Relaxed structures: Pb(111) on Ta2C(01−11) (anti-CdI2 structure)

The metal film is strained to fit the substrate, and the learned potential PET-MAD placed it. DFT then relaxed the substrate's upper half and the film's two nearest planes, with the rest of the film rigid.

The strained film alone (28 Pb atoms), relaxed in r2SCAN+rVV10:
28
Lattice="1.5514 5.6171 0 -10.8599 5.6171 0 0 0 30.1124" pbc="T T F"
Pb -0.906 1.249 15.796
Pb -1.77 4.458 15.781
Pb -5.117 5.266 15.763
Pb -8.446 6.063 15.803
Pb -2.679 7.669 15.755
Pb -5.994 8.448 15.816
Pb -9.294 9.279 15.779
Pb -0.281 3.147 18.527
Pb -3.617 3.938 18.505
Pb -1.184 6.342 18.527
Pb -6.929 4.775 18.565
Pb -10.265 5.566 18.552
Pb -4.504 7.179 18.587
Pb -7.833 7.992 18.552
Pb -2.093 2.626 21.637
Pb -5.417 3.428 21.637
Pb 0.345 5.033 21.637
Pb -2.979 5.835 21.637
Pb -6.304 6.638 21.637
Pb -9.628 7.44 21.637
Pb -7.19 9.848 21.637
Pb -0.689 1.288 24.497
Pb -4.014 2.091 24.497
Pb -1.576 4.498 24.497
Pb -4.9 5.301 24.497
Pb -8.225 6.103 24.497
Pb -5.787 8.51 24.497
Pb -9.111 9.313 24.497

The substrate's slab alone (16 C and 32 Ta atoms), relaxed in r2SCAN+rVV10:
48
Lattice="1.5514 5.6171 0 -10.8599 5.6171 0 0 0 30.1124" pbc="T T F"
C -3.103 2.546 5.5
C 0 2.546 5.5
C -7.757 8.163 5.5
C -4.654 8.163 5.5
Ta -1.551 1.054 5.564
Ta -9.308 6.671 5.564
Ta -6.205 6.671 5.564
Ta -3.102 6.671 5.564
Ta -7.757 4.025 5.847
Ta -4.654 4.025 5.847
Ta -1.551 4.025 5.847
Ta -9.308 9.642 5.847
Ta -3.103 2.325 7.819
Ta 0 2.325 7.819
Ta -7.757 7.942 7.819
Ta -4.654 7.942 7.819
C -4.654 3.856 7.987
C -1.551 3.856 7.987
C -9.309 9.473 7.987
C -6.206 9.473 7.987
Ta -9.309 5.385 8.175
Ta -6.206 5.385 8.175
Ta -3.103 5.385 8.175
Ta 0 5.385 8.175
Ta -4.654 3.613 10.16
Ta -1.551 3.613 10.16
Ta -9.309 9.23 10.16
Ta -6.206 9.23 10.16
C -9.309 5.142 10.347
C -6.206 5.142 10.347
C -3.103 5.142 10.347
C 0 5.142 10.347
Ta 0 1.056 10.515
Ta -7.757 6.674 10.515
Ta -4.654 6.674 10.515
Ta -1.551 6.674 10.515
Ta -9.308 4.973 12.488
Ta -6.205 4.973 12.488
Ta -3.103 4.973 12.488
Ta 0 4.973 12.488
C 0 0.836 12.835
Ta -1.551 2.327 12.77
C -7.757 6.453 12.835
C -4.654 6.453 12.835
C -1.551 6.453 12.835
Ta -9.309 7.945 12.77
Ta -6.206 7.945 12.77
Ta -3.103 7.945 12.77

The strained film alone (28 Pb atoms), relaxed in r2SCAN+rVV10:
28
Lattice="1.5514 5.6171 0 -10.8599 5.6171 0 0 0 30.1124" pbc="T T F"
Pb 0.083 0.827 14.949
Pb -0.803 4.037 14.949
Pb -4.128 4.84 14.949
Pb -7.452 5.642 14.949
Pb -1.69 7.247 14.949
Pb -5.014 8.05 14.949
Pb -8.339 8.852 14.949
Pb 0.697 2.721 17.725
Pb -2.627 3.523 17.725
Pb -5.952 4.326 17.725
Pb -9.276 5.128 17.725
Pb -0.189 5.931 17.725
Pb -3.514 6.733 17.725
Pb -6.838 7.535 17.725
Pb -1.202 2.191 20.846
Pb -4.526 2.993 20.846
Pb 1.236 4.598 20.846
Pb -2.089 5.401 20.846
Pb -5.413 6.203 20.846
Pb -8.737 7.005 20.846
Pb -6.299 9.413 20.846
Pb 0.202 0.853 23.706
Pb -3.123 1.656 23.706
Pb -0.685 4.063 23.706
Pb -4.009 4.866 23.706
Pb -7.334 5.668 23.706
Pb -4.896 8.075 23.706
Pb -8.22 8.878 23.706
